Relaxed surfaces of SiSO4 (Pna21)

Miller indices refer to the conventional cell with roughly a = 9.7 Å, b = 6.5 Å, c = 5.1 Å. A slab's termination, or an adsorbate's site, needn't be the most stable one. Unless it was free, the lattice is the bulk crystal's, which may come from another functional.

A (100) slab (32 O, 8 S and 8 Si atoms), relaxed in r2SCAN+rVV10 with the first 24 atoms held:
48
Lattice="5.2682 0 0 0 6.7441 0 0 0 31.2473" pbc="T T F"
Si 5.021 5.983 11.506
O 2.179 2.257 11.72
O 3.772 0.181 11.836
O 1.138 6.563 12.047
O 4.813 4.487 12.163
Si 2.387 0.761 12.378
S 4.029 3.888 13.433
O 2.847 4.695 13.657
O 2.492 1.03 13.987
O 5.126 4.402 14.543
O 0.213 1.323 14.872
S 1.395 0.516 15.096
Si 5.021 4.133 16.152
O 2.179 1.115 16.366
O 3.772 3.191 16.482
O 1.138 3.553 16.693
O 4.813 5.629 16.809
Si 2.387 2.611 17.023
S 4.029 6.228 18.079
O 2.847 5.421 18.303
O 2.492 2.342 18.632
O 5.126 5.714 19.188
O 0.213 2.049 19.518
S 1.395 2.856 19.741
O 2.166 2.496 7.497
O 4.774 2.416 7.667
O 0.881 4.773 7.901
O 3.741 5.089 7.932
Si 0.841 3.174 8.079
S 4.897 5.846 8.324
Si 3.408 1.994 8.427
O 3.325 0.627 9.13
O 0.935 2.855 9.778
O 3.334 3.178 9.763
O 5.197 5.59 9.957
S 2.119 3.381 10.64
Si 5.074 6.018 20.787
O 2.169 2.287 21.04
O 3.877 0.297 21.102
O 1.246 6.543 21.245
O 4.748 4.594 21.539
Si 2.446 0.78 21.63
S 4.452 4.286 23.131
O 2.513 0.965 23.26
O 3.241 5.367 23.363
O 0.329 4.748 23.877
S 3.483 0.123 24.268
O 2.743 6.699 25.474
